Relaxed structures from a DFT study of an adlayer of CN on Al/Sc-terminated Al3Sc(111)

They can include metastable forms and reference structures, such as a clean host or a free molecule. Learned potentials proposed many of the starting structures, and made any amorphous part.

A slab (Al48C12N12Sc16), relaxed in rev-vdW-DF2 with the first 32 atoms held:
88
Lattice="11.5808 0 0 -5.7904 10.0292 0 0 0 25" pbc="T T F"
Sc 0 0 6
Al 2.895 0 6
Sc 5.79 0 6
Al 8.686 0 6
Al -1.448 2.507 6
Al 1.448 2.507 6
Al 4.343 2.507 6
Al 7.238 2.507 6
Sc -2.895 5.015 6
Al 0 5.015 6
Sc 2.895 5.015 6
Al 5.79 5.015 6
Al -4.343 7.522 6
Al -1.448 7.522 6
Al 1.448 7.522 6
Al 4.343 7.522 6
Al 1.448 0.836 8.364
Al 4.343 0.836 8.364
Al 7.238 0.836 8.364
Al 10.133 0.836 8.364
Sc 0 3.343 8.364
Al 2.895 3.343 8.364
Sc 5.79 3.343 8.364
Al 8.686 3.343 8.364
Al -1.448 5.85 8.364
Al 1.448 5.85 8.364
Al 4.343 5.85 8.364
Al 7.238 5.85 8.364
Sc -2.895 8.358 8.364
Al 0 8.358 8.364
Sc 2.895 8.358 8.364
Al 5.79 8.358 8.364
Al 7.255 4.118 10.576
Al 1.373 4.198 10.636
Al -4.31 9.265 10.632
Al -0.006 1.729 10.721
Al 5.699 1.702 10.685
Al -1.503 4.175 10.674
Al 4.25 4.188 10.681
Al 1.493 9.226 10.679
Al -1.439 9.389 10.742
Sc 8.66 1.596 10.793
Al -2.733 6.607 10.849
Al 2.958 6.731 10.844
Al 4.421 9.188 10.772
Sc 0.028 6.818 11.027
Sc 5.886 6.628 11.073
Sc 2.803 1.798 11.517
C -1.723 7.977 12.12
C 6.852 4.991 12.394
N 7.894 5.981 12.482
Al 6.692 3.022 12.939
Al -3.764 7.828 12.869
Al -1.525 2.64 12.986
Al -0.082 4.739 12.95
Sc 0.432 0.184 13.081
Sc 2.692 4.738 13.1
Al 1.845 7.736 13.125
Sc 6.299 0.269 13.24
Al 3.268 9.882 13.215
C 8.116 1.631 13.267
N 2.835 2.698 13.58
Al 5.321 5.259 13.64
N -2.087 8.276 13.612
C 2.258 1.366 13.689
Al -0.545 7.249 13.838
Al 4.856 7.827 13.815
N 8.392 2.871 13.932
Sc 8.631 4.817 14.295
Al 4.556 2.88 14.371
Al 0.978 2.757 14.487
Al -2.747 9.811 14.579
C 10.182 0.682 14.741
N 2.261 6.354 14.728
C 3.383 6.816 14.722
N -0.625 1.627 14.752
C 6.422 5.67 15.255
C 6.137 8.622 15.286
N -4.361 9.127 15.327
C -0.885 6.076 15.415
N 0.132 9.949 15.467
C -1.036 9.967 15.596
N 7.373 5.837 15.926
N -1.44 5.189 15.956
N 1.334 3.277 16.192
C 4.626 2.765 16.306
C 1.457 3.822 17.235
N 4.84 2.717 17.452

A slab (Al48C16N16Sc16), relaxed in rev-vdW-DF2 with the first 32 atoms held:
96
Lattice="11.5808 0 0 -5.7904 10.0292 0 0 0 25" pbc="T T F"
Sc 0 0 6
Al 2.895 0 6
Sc 5.79 0 6
Al 8.686 0 6
Al -1.448 2.507 6
Al 1.448 2.507 6
Al 4.343 2.507 6
Al 7.238 2.507 6
Sc -2.895 5.015 6
Al 0 5.015 6
Sc 2.895 5.015 6
Al 5.79 5.015 6
Al -4.343 7.522 6
Al -1.448 7.522 6
Al 1.448 7.522 6
Al 4.343 7.522 6
Al 1.448 0.836 8.364
Al 4.343 0.836 8.364
Al 7.238 0.836 8.364
Al 10.133 0.836 8.364
Sc 0 3.343 8.364
Al 2.895 3.343 8.364
Sc 5.79 3.343 8.364
Al 8.686 3.343 8.364
Al -1.448 5.85 8.364
Al 1.448 5.85 8.364
Al 4.343 5.85 8.364
Al 7.238 5.85 8.364
Sc -2.895 8.358 8.364
Al 0 8.358 8.364
Sc 2.895 8.358 8.364
Al 5.79 8.358 8.364
Al 5.807 1.572 10.543
Al -0.029 1.746 10.638
Sc 8.65 1.753 10.729
Al 1.342 4.147 10.65
Sc 5.737 6.729 10.68
Al 1.371 9.093 10.732
Al 4.307 4.107 10.825
Al 7.032 4.223 10.783
Al 2.723 6.672 10.763
Sc 2.872 1.542 10.885
Al -1.448 4.243 10.863
Al -2.732 6.671 10.927
Al -4.16 9.005 10.88
Al 4.178 9.201 10.851
Al -1.208 9.006 11.146
C 5.695 8.509 11.935
C 8.464 3.626 11.951
Sc 0.04 6.373 12.21
N 2.471 0.042 12.445
C 3.938 0.287 12.662
Al 4.728 2.194 12.944
N 8.581 2.603 12.936
Al 2.497 4.766 12.853
N 5.69 7.363 12.895
Al 8.311 0.156 13.022
Sc 0.487 0.355 13.008
Al -1.125 2.375 13.058
Al 5.008 5.474 13.06
Al 7.525 6.981 13.277
Al 2.118 7.559 13.529
Sc -2.404 4.735 13.842
C 9.998 0.565 14.118
Al 7.051 2.352 14.108
C 6.799 5.163 14.061
C 1.294 5.744 14.096
Sc -0.021 9.72 14.19
N -0.157 5.574 14.317
Al 2.919 0.068 14.402
Al 4.539 7.881 14.375
C 0.865 2.327 14.565
N 3.974 2.825 14.574
N 7.223 4.139 14.636
N 4.915 9.685 14.598
N 1.585 1.354 14.709
N -3.887 8.418 14.729
Al -0.921 7.225 14.871
C 3.688 3.798 15.19
Al 0.158 4.027 15.293
N -1.626 3.421 15.643
N 7.103 1.33 15.667
N 4.128 0.144 15.827
N 0.608 8.262 15.785
Sc 2.904 5.797 15.863
C -4.226 8.529 15.882
N -2.135 6.421 16.034
N 5.054 6.98 15.957
C 1.493 7.561 16.183
C 9.793 2.728 16.605
C 7.198 0.884 16.767
N 0.976 4.454 16.904
C -2.865 6.026 16.885
C 4.981 6.301 16.929
C 4.225 0.253 17.013
C 1.726 4.854 17.722

A slab (Al48C16N16Sc16), relaxed in rev-vdW-DF2 with the first 32 atoms held:
96
Lattice="11.5808 0 0 -5.7904 10.0292 0 0 0 25" pbc="T T F"
Sc 0 0 6
Al 2.895 0 6
Sc 5.79 0 6
Al 8.686 0 6
Al -1.448 2.507 6
Al 1.448 2.507 6
Al 4.343 2.507 6
Al 7.238 2.507 6
Sc -2.895 5.015 6
Al 0 5.015 6
Sc 2.895 5.015 6
Al 5.79 5.015 6
Al -4.343 7.522 6
Al -1.448 7.522 6
Al 1.448 7.522 6
Al 4.343 7.522 6
Al 1.448 0.836 8.364
Al 4.343 0.836 8.364
Al 7.238 0.836 8.364
Al 10.133 0.836 8.364
Sc 0 3.343 8.364
Al 2.895 3.343 8.364
Sc 5.79 3.343 8.364
Al 8.686 3.343 8.364
Al -1.448 5.85 8.364
Al 1.448 5.85 8.364
Al 4.343 5.85 8.364
Al 7.238 5.85 8.364
Sc -2.895 8.358 8.364
Al 0 8.358 8.364
Sc 2.895 8.358 8.364
Al 5.79 8.358 8.364
Al -2.72 6.505 10.633
Al -4.236 9.364 10.555
Al 5.74 1.633 10.672
Al -0.009 1.694 10.741
Sc 8.672 1.678 10.716
Al 1.401 4.359 10.662
Al -1.492 9.102 10.703
Al 7.168 4.151 10.842
Al 4.303 4.314 10.755
Al 2.793 6.698 10.784
Al 1.308 9.132 10.82
Al -1.347 4.156 10.876
Sc 5.924 6.788 10.861
Al 4.248 9.199 11.009
Sc 2.858 1.805 11.156
C 6 8.726 11.887
C 8.621 3.435 12.041
Sc -0.065 6.772 12.214
Al -3.062 7.792 12.862
N 6.611 8.004 12.921
Al 8.281 0.193 13.025
N 8.603 2.275 12.962
Al 4.715 3.004 13.007
Sc 5.083 0.329 13.242
Al 0.916 3.725 13.244
Al 4.486 5.775 13.202
C 1.176 8.767 13.35
Sc 0.918 0.228 13.358
C 3.237 1.533 13.404
N 1.982 2.147 13.399
Sc -2.357 5.088 13.466
Al 2.284 7.079 13.482
Al 10.331 2.155 13.835
N -0.05 8.411 13.781
C 10.105 0.026 14.034
Al 7.085 2.703 14.132
C 0.962 5.613 14.121
N 4.093 4.283 14.378
N 7.333 4.582 14.453
N -0.504 5.767 14.511
C 6.999 5.76 14.484
N 4.934 9.125 14.551
Al 6.025 7.562 14.742
Al -1.259 7.53 14.791
C 3.468 3.682 15.339
N 2.029 0.026 15.537
Al 2.983 1.733 15.505
C -4.225 8.967 15.501
C 5.177 0.755 15.564
C 9.15 2.117 15.633
Sc 2.928 5.691 15.725
N 7.976 2.08 15.762
Al -0.422 5.003 16.233
C 1.303 2.553 16.443
N 5.236 6.894 16.359
N 4.556 1.159 16.486
N 0.442 3.344 16.466
N -1.537 7.91 16.553
N -2.051 4.889 17.022
N 0.845 6.073 17.12
C 4.692 6.237 17.172
C 1.606 6.913 17.449
C 8.451 4.909 17.506
C -1.804 8.175 17.675

A slab (Al48C16N16Sc16), relaxed in rev-vdW-DF2 with the first 32 atoms held:
96
Lattice="11.5808 0 0 -5.7904 10.0292 0 0 0 25" pbc="T T F"
Sc 0 0 6
Al 2.895 0 6
Sc 5.79 0 6
Al 8.686 0 6
Al -1.448 2.507 6
Al 1.448 2.507 6
Al 4.343 2.507 6
Al 7.238 2.507 6
Sc -2.895 5.015 6
Al 0 5.015 6
Sc 2.895 5.015 6
Al 5.79 5.015 6
Al -4.343 7.522 6
Al -1.448 7.522 6
Al 1.448 7.522 6
Al 4.343 7.522 6
Al 1.448 0.836 8.364
Al 4.343 0.836 8.364
Al 7.238 0.836 8.364
Al 10.133 0.836 8.364
Sc 0 3.343 8.364
Al 2.895 3.343 8.364
Sc 5.79 3.343 8.364
Al 8.686 3.343 8.364
Al -1.448 5.85 8.364
Al 1.448 5.85 8.364
Al 4.343 5.85 8.364
Al 7.238 5.85 8.364
Sc -2.895 8.358 8.364
Al 0 8.358 8.364
Sc 2.895 8.358 8.364
Al 5.79 8.358 8.364
Al 5.804 1.573 10.642
Al 0.046 1.657 10.629
Al 2.871 6.586 10.561
Al -2.85 6.656 10.634
Sc 5.73 6.632 10.722
Al -4.418 9.171 10.69
Sc 2.892 1.584 10.78
Sc 8.664 1.709 10.785
Al 4.203 4.088 10.794
Al -1.477 4.212 10.759
Al 7.097 4.116 10.929
Sc 0.018 6.644 10.856
Al -1.559 9.124 10.948
Al 1.454 9.128 10.871
Al 4.19 9.172 10.92
Al 1.383 4.116 11.354
C 5.743 8.458 11.947
C 8.679 3.544 12.074
C 3.636 0.238 12.699
Al 7.587 6.388 12.884
N 5.936 7.408 12.9
Al 10.62 1.53 12.967
Al 4.673 2.004 13.012
N 8.942 2.458 12.966
C 0.781 5.256 12.99
Al 1.872 6.962 12.962
Al 5.114 4.845 13.144
Sc -0.02 9.46 13.353
N 2.425 0.032 13.466
N -0.35 5.033 13.892
Sc -5.298 9.348 13.888
Al 7.934 1.19 14.091
C 3.892 10.004 14.092
Al 1.752 1.772 14.23
Sc 9.069 4.322 14.153
C 6.881 5.05 14.185
N 3.265 2.731 14.27
Al -0.874 6.795 14.381
C 4.501 3.378 14.452
Sc 2.577 4.669 14.531
Al 4.623 7.088 14.536
N 4.156 8.894 14.569
Al -2.501 8.91 14.739
N 0.904 7.64 14.82
Al 0.099 3.598 15.09
N 7.15 4.258 15.156
C 1.438 8.604 15.329
C 4.905 0.115 15.364
C 6.471 7.554 15.555
N -4.036 8.049 15.584
N 0.96 0.869 15.735
C 9.081 2.207 15.682
N -1.524 2.872 15.82
N -1.807 6.09 15.895
Al 5.663 3.506 16.05
N 3.984 0.165 16.12
N 4.081 6.137 16.245
N 1.25 4.5 16.389
C 4.592 5.157 16.658
C 0.444 0.562 16.764
C -2.412 5.706 16.845
N 6.13 2.333 17.339
C 1.119 4.534 17.578
C 6.564 1.529 18.091

A slab (Al48C16N16Sc16), relaxed in rev-vdW-DF2 with the first 32 atoms held:
96
Lattice="11.5808 0 0 -5.7904 10.0292 0 0 0 25" pbc="T T F"
Sc 0 0 6
Al 2.895 0 6
Sc 5.79 0 6
Al 8.686 0 6
Al -1.448 2.507 6
Al 1.448 2.507 6
Al 4.343 2.507 6
Al 7.238 2.507 6
Sc -2.895 5.015 6
Al 0 5.015 6
Sc 2.895 5.015 6
Al 5.79 5.015 6
Al -4.343 7.522 6
Al -1.448 7.522 6
Al 1.448 7.522 6
Al 4.343 7.522 6
Al 1.448 0.836 8.364
Al 4.343 0.836 8.364
Al 7.238 0.836 8.364
Al 10.133 0.836 8.364
Sc 0 3.343 8.364
Al 2.895 3.343 8.364
Sc 5.79 3.343 8.364
Al 8.686 3.343 8.364
Al -1.448 5.85 8.364
Al 1.448 5.85 8.364
Al 4.343 5.85 8.364
Al 7.238 5.85 8.364
Sc -2.895 8.358 8.364
Al 0 8.358 8.364
Sc 2.895 8.358 8.364
Al 5.79 8.358 8.364
Al 0.07 1.649 10.74
Sc 2.926 1.676 10.672
Al 5.769 1.682 10.681
Al 4.098 4.226 10.672
Al -2.825 6.663 10.74
Sc 0.031 6.69 10.672
Al 2.874 6.697 10.681
Al 1.203 9.241 10.672
Sc 8.675 1.651 10.78
Al 7.271 4.17 10.826
Sc 5.78 6.665 10.78
Al 4.376 9.185 10.826
Al -1.413 4.213 10.884
Al -4.308 9.227 10.883
Al 1.369 4.166 11.016
Al -1.526 9.181 11.017
C 8.742 3.511 12.109
C 5.847 8.526 12.109
C 3.556 0.088 12.806
Al 5.499 4.464 12.792
C 0.661 5.104 12.805
Al 2.604 9.479 12.792
Al 4.473 1.952 13.045
N 8.78 2.393 12.997
Al 1.577 6.967 13.045
N 5.886 7.407 12.997
Al 10.432 1.378 13.114
Al 1.584 1.615 13.073
Al 7.537 6.393 13.115
Al -1.311 6.631 13.073
N -0.43 4.759 13.599
N -3.324 9.772 13.601
Sc 2.765 4.327 13.658
Sc -0.129 9.342 13.659
Al 7.053 2.092 13.841
Al 4.158 7.107 13.839
C 7.023 4.757 14.128
C 4.127 9.771 14.128
Sc -2.27 4.239 14.379
Sc -5.166 9.254 14.379
N 3.822 2.535 14.759
N 7.235 3.71 14.804
N 0.928 7.549 14.759
N 4.339 8.725 14.803
N 7.176 0.616 14.99
Al 0.439 3.201 15
N 4.281 5.631 14.988
Al -2.458 8.218 14.999
N 1.63 4.561 15.613
N -1.265 9.576 15.614
N -1.269 2.707 15.702
N -4.164 7.721 15.701
C 3.849 2.592 15.956
C -1.828 6.604 16.049
C 0.955 7.606 15.956
C 7.443 0.324 16.126
C 1.067 1.588 16.05
C 4.548 5.339 16.125
N 1.086 0.429 16.212
N -1.808 5.445 16.21
C 9.456 2.373 16.464
C 6.561 7.387 16.463
C 1.407 4.848 16.754
C -1.487 9.862 16.755
